Relaxed crystal structures

CsAgCdTe2 (I-4m2), relaxed in r2SCAN+rVV10:
{"group": "I-4m2", "cell": {"a": 4.587, "c": 15.746}, "sites": [["Cs", "2a", 0, 0, 0], ["Ag", "2c", 0, 0.5, 0.25], ["Cd", "2d", 0, 0.5, 0.75], ["Te", "4e", 0, 0, 0.362]]}

CsPaTe3 (I4/mcm), relaxed in r2SCAN+rVV10:
{"group": "I4/mcm", "cell": {"a": 8.353, "c": 11.831}, "sites": [["Cs", "4b", 0, 0.5, 0.25], ["Pa", "4c", 0, 0, 0], ["Te", "4a", 0, 0, 0.25], ["Te", "8h", 0.2385, 0.7385, 0]]}
